Relaxed point defects in ZnSiP2 (I-42d)

Each is one defect in a periodic cell, named by the atoms that it adds and removes. Nearby atoms may have rearranged, and its site needn't be the most stable one. Unless it was free, the lattice is the bulk crystal's, which may come from another functional.

Al in place of one Zn atom (AlP24Si12Zn11, charge +1), loosely relaxed in r2SCAN:
48
Lattice="2.6886 -8.0659 -5.2343 2.6886 8.0659 -5.2343 8.0659 -2.6886 5.2343" pbc="T T T"
Zn 5.397 -2.693 -7.844
Si 8.071 -0.019 -7.84
Zn 5.35 2.703 -7.841
P 4.031 -4.111 -6.544
P 6.721 -1.257 -6.538
P 4.031 1.257 -6.539
Si 5.381 -5.369 -5.262
Zn 8.059 -2.7 -5.226
Si 5.372 -0.002 -5.239
Si 10.737 0.002 -5.225
Zn 2.689 2.693 -5.23
Zn 8.051 2.684 -5.233
Si 5.379 5.37 -5.224
P 4.124 -6.715 -3.921
P 6.616 -4.04 -3.925
P 12.003 -4.034 -3.925
P 4.126 -1.345 -3.926
P 9.493 -1.347 -3.927
P 6.619 1.343 -3.929
P 4.126 4.03 -3.925
Zn 8.062 -5.376 -2.624
Si 5.374 -2.689 -2.618
Si 10.745 -2.671 -2.608
Zn 2.704 0.023 -2.634
Zn 8.047 -0.003 -2.622
Si 5.38 2.685 -2.621
Si 10.732 2.678 -2.636
Zn 8.056 5.355 -2.636
P 9.407 -9.319 -1.319
P 6.722 -6.812 -1.312
P 4.023 -3.938 -1.313
P 9.407 -3.944 -1.319
P 1.347 -1.434 -1.324
P 6.715 -1.434 -1.308
P 4.038 1.434 -1.308
P 9.407 1.425 -1.319
P 6.72 3.943 -1.31
Zn 10.752 -5.364 0.002
Si 8.062 -2.689 -0.016
Al 0.002 -0.001 -0.002
Zn 5.385 0.006 0.007
Si 8.06 2.675 -0.028
P 9.314 -6.715 1.299
P 6.812 -4.036 1.293
P 3.942 -1.34 1.307
P 9.315 -1.346 1.298
P 6.824 1.349 1.313
Si 8.09 0.007 2.602
